Relaxed structures from a DFT study of the CsCl-type RuAl(110) / 7 atomic planes of N-terminated rock-salt TiN(111) / CsCl-type RuAl(110) junction

They can include metastable forms and reference structures, such as a clean host or a free molecule. Learned potentials proposed many of the starting structures, and made any amorphous part.

One of the parted halves (30 Al and 30 Ru atoms), relaxed in r2SCAN with the first 24 atoms held:
60
Lattice="5.1723 0 0 0 14.7302 0 0 0 41" pbc="T T F"
Al 0.548 1.894 31.64
Ru 3.135 1.894 31.64
Ru 1.411 4.349 31.64
Al 3.997 4.349 31.64
Al 2.273 6.804 31.64
Ru 4.859 6.804 31.64
Al 0.548 9.259 31.64
Ru 3.135 9.259 31.64
Ru 1.411 11.714 31.64
Al 3.997 11.714 31.64
Al 2.273 14.169 31.64
Ru 4.859 14.169 31.64
Ru 1.411 0.667 33.742
Al 3.997 0.667 33.742
Al 2.273 3.122 33.742
Ru 4.859 3.122 33.742
Al 0.548 5.577 33.742
Ru 3.135 5.577 33.742
Ru 1.411 8.032 33.742
Al 3.997 8.032 33.742
Al 2.273 10.487 33.742
Ru 4.859 10.487 33.742
Al 0.548 12.942 33.742
Ru 3.135 12.942 33.742
Ru 1.412 0.668 25.358
Al 3.999 0.668 25.394
Al 2.274 3.123 25.394
Ru 4.86 3.123 25.359
Al 0.55 5.578 25.395
Ru 3.137 5.578 25.358
Ru 1.413 8.032 25.358
Al 4 8.033 25.395
Al 2.275 10.488 25.394
Ru 4.861 10.488 25.357
Al 0.549 12.943 25.395
Ru 3.135 12.944 25.359
Al 0.55 1.895 27.44
Al 3.998 4.35 27.44
Al 2.274 6.805 27.44
Al 0.55 9.26 27.439
Al 3.998 11.715 27.439
Al 2.273 14.171 27.44
Ru 3.136 1.895 27.471
Ru 1.412 4.35 27.471
Ru 4.86 6.805 27.471
Ru 3.136 9.26 27.472
Ru 1.412 11.715 27.472
Ru 4.859 14.17 27.471
Ru 1.411 0.667 29.544
Ru 4.86 3.123 29.544
Ru 3.135 5.577 29.543
Ru 1.411 8.032 29.544
Ru 4.86 10.487 29.543
Ru 3.135 12.942 29.544
Al 3.997 0.667 29.556
Al 2.273 3.122 29.556
Al 0.549 5.577 29.556
Al 3.998 8.032 29.556
Al 2.273 10.487 29.556
Al 0.549 12.942 29.556

One of the parted halves (30 Al and 30 Ru atoms, net moment 5.9 μB), relaxed in r2SCAN with the first 24 atoms held:
60
Lattice="5.1723 0 0 0 14.7302 0 0 0 41" pbc="T T F"
Al 0.548 1.894 31.64
Ru 3.135 1.894 31.64
Ru 1.411 4.349 31.64
Al 3.997 4.349 31.64
Al 2.273 6.804 31.64
Ru 4.859 6.804 31.64
Al 0.548 9.259 31.64
Ru 3.135 9.259 31.64
Ru 1.411 11.714 31.64
Al 3.997 11.714 31.64
Al 2.273 14.169 31.64
Ru 4.859 14.169 31.64
Ru 1.411 0.667 33.742
Al 3.997 0.667 33.742
Al 2.273 3.122 33.742
Ru 4.859 3.122 33.742
Al 0.548 5.577 33.742
Ru 3.135 5.577 33.742
Ru 1.411 8.032 33.742
Al 3.997 8.032 33.742
Al 2.273 10.487 33.742
Ru 4.859 10.487 33.742
Al 0.548 12.942 33.742
Ru 3.135 12.942 33.742
Ru 1.415 0.67 25.354
Al 4.001 0.67 25.387
Al 2.277 3.125 25.386
Ru 4.863 3.125 25.354
Al 0.554 5.58 25.388
Ru 3.14 5.58 25.355
Ru 1.417 8.035 25.355
Al 4.003 8.035 25.388
Al 2.278 10.491 25.387
Ru 4.864 10.49 25.354
Al 0.551 12.945 25.388
Ru 3.137 12.946 25.354
Al 0.553 1.897 27.444
Al 4.002 4.352 27.445
Al 2.278 6.807 27.445
Al 0.553 9.263 27.444
Al 4 11.717 27.444
Al 2.276 14.173 27.444
Ru 3.139 1.897 27.463
Ru 1.415 4.352 27.463
Ru 4.864 6.807 27.463
Ru 3.139 9.262 27.464
Ru 1.414 11.718 27.464
Ru 4.862 14.173 27.464
Ru 1.412 0.668 29.545
Ru 4.861 3.123 29.545
Ru 3.137 5.578 29.544
Ru 1.412 8.033 29.544
Ru 4.86 10.488 29.544
Ru 3.136 12.943 29.545
Al 3.998 0.668 29.552
Al 2.275 3.123 29.552
Al 0.551 5.578 29.552
Al 3.999 8.033 29.552
Al 2.274 10.488 29.552
Al 0.55 12.943 29.552
